Relaxed crystal structures

Mo2Co (I4/mcm), relaxed in r2SCAN:
{"group": "I4/mcm", "cell": {"a": 5.901, "c": 4.789}, "sites": [["Mo", "8h", 0.1567, 0.6567, 0], ["Co", "4a", 0, 0, 0.25]]}

NbMo2 (Fmmm), relaxed in r2SCAN:
{"group": "Fmmm", "cell": {"a": 3.193, "b": 4.545, "c": 13.504}, "sites": [["Nb", "4a", 0, 0, 0], ["Mo", "8i", 0, 0, 0.3301]]}

Mo2Ni (I4/mmm), relaxed in r2SCAN:
{"group": "I4/mmm", "cell": {"a": 2.615, "c": 12.16}, "sites": [["Mo", "4e", 0, 0, 0.3451], ["Ni", "2a", 0, 0, 0]]}
